Relaxed surfaces of La27MnIr17 (P1)

Miller indices refer to the conventional cell with roughly a = 8.9 Å, b = 8.9 Å, c = 17.4 Å, alpha = 90.0°, beta = 90.0°, gamma = 120.0°. A slab's termination, or an adsorbate's site, needn't be the most stable one. Unless it was free, the lattice is the bulk crystal's, which may come from another functional.

A (01-1) slab (34 Ir, 54 La and 2 Mn atoms, net moment 6 μB), relaxed in r2SCAN with the first 36 atoms held:
90
Lattice="8.9114 0 0 -4.4623 19.1316 0 0 0 28.8925" pbc="T T F"
La 3.276 3.95 11.936
La -1.171 10.298 11.887
La 3.31 16.745 11.925
Ir 7.386 0.711 11.997
Ir 2.899 7.101 12.062
Ir -1.58 13.419 12.093
La 4.49 12.675 12.199
La 0.106 18.992 12.195
La 0.064 6.224 12.251
La 1.173 0.617 13.104
La 5.57 6.807 13.13
La 1.147 13.4 13.106
La 6.889 3.151 13.637
La -1.997 16.011 13.574
La 2.18 9.532 13.672
Ir 1.075 16.317 13.726
Ir 1.047 3.537 13.76
Mn 5.349 10.091 13.957
Ir 3.771 11.876 14.936
Ir -0.861 5.632 15.027
Ir -0.84 18.475 14.978
La 2.235 18.802 15.119
La 2.214 6.02 15.157
La -2.1 12.617 15.174
La 3.507 2.251 15.622
La 3.532 15.057 15.611
La -1.048 8.576 15.739
La 0.114 2.99 16.549
La 0.147 15.804 16.518
La 4.445 9.316 16.742
Ir -2.677 14.977 16.736
Ir 6.206 2.146 16.774
La 5.78 5.188 16.802
Ir 1.656 8.516 16.767
La 1.385 11.629 16.836
La -3.094 18.045 16.795
La 2.128 3.169 8.139
La 2.14 15.898 8.114
Ir -0.572 2.609 8.171
Ir 3.849 8.968 8.183
La 6.536 9.54 8.166
Ir -0.577 15.321 8.184
La -0.882 5.459 8.619
La 3.558 11.835 8.62
La -0.873 18.209 8.582
La 4.462 6.345 9.321
La -0.002 12.706 9.338
La -4.438 19.121 9.305
La 1.271 8.598 9.634
La 5.784 2.256 9.673
La -3.105 15.003 9.684
Ir 1.73 18.216 9.837
Ir 1.725 5.496 9.905
Ir 6.144 11.84 9.912
Ir 2.787 1.398 10.276
Ir -1.724 7.775 10.33
Ir 2.774 14.159 10.271
La 0.075 3.036 10.913
La 4.425 9.382 10.913
La 0.106 15.789 10.882
Ir -2.536 17.536 11.027
Ir 6.329 4.744 11.077
Ir 1.764 11.064 11.075
Ir 2.779 17.214 17.643
Ir -1.706 10.881 17.715
Ir 2.673 4.437 17.787
La 4.607 12.543 17.816
La 0.095 18.979 17.848
La 0.086 6.178 17.891
Ir 1.915 14.202 18.397
Ir 1.86 1.423 18.492
Ir 6.318 7.795 18.552
Ir 7.414 3.848 18.945
Ir -1.503 16.532 18.892
La 3.316 6.925 19.028
Ir 2.877 10.113 19.009
La 7.77 0.576 19.051
La -1.124 13.389 19.06
La 0.083 9.346 19.341
La 4.624 15.623 19.388
La 4.631 2.861 19.478
La 1.09 16.53 20.133
La 1.068 3.602 20.161
La 5.477 10.138 20.267
Ir 5.218 13.01 20.537
Ir 5.245 0.253 20.584
La 6.767 6.08 20.613
La 2.506 12.459 20.607
La -1.926 18.775 20.654
Mn 1.101 6.939 21.397
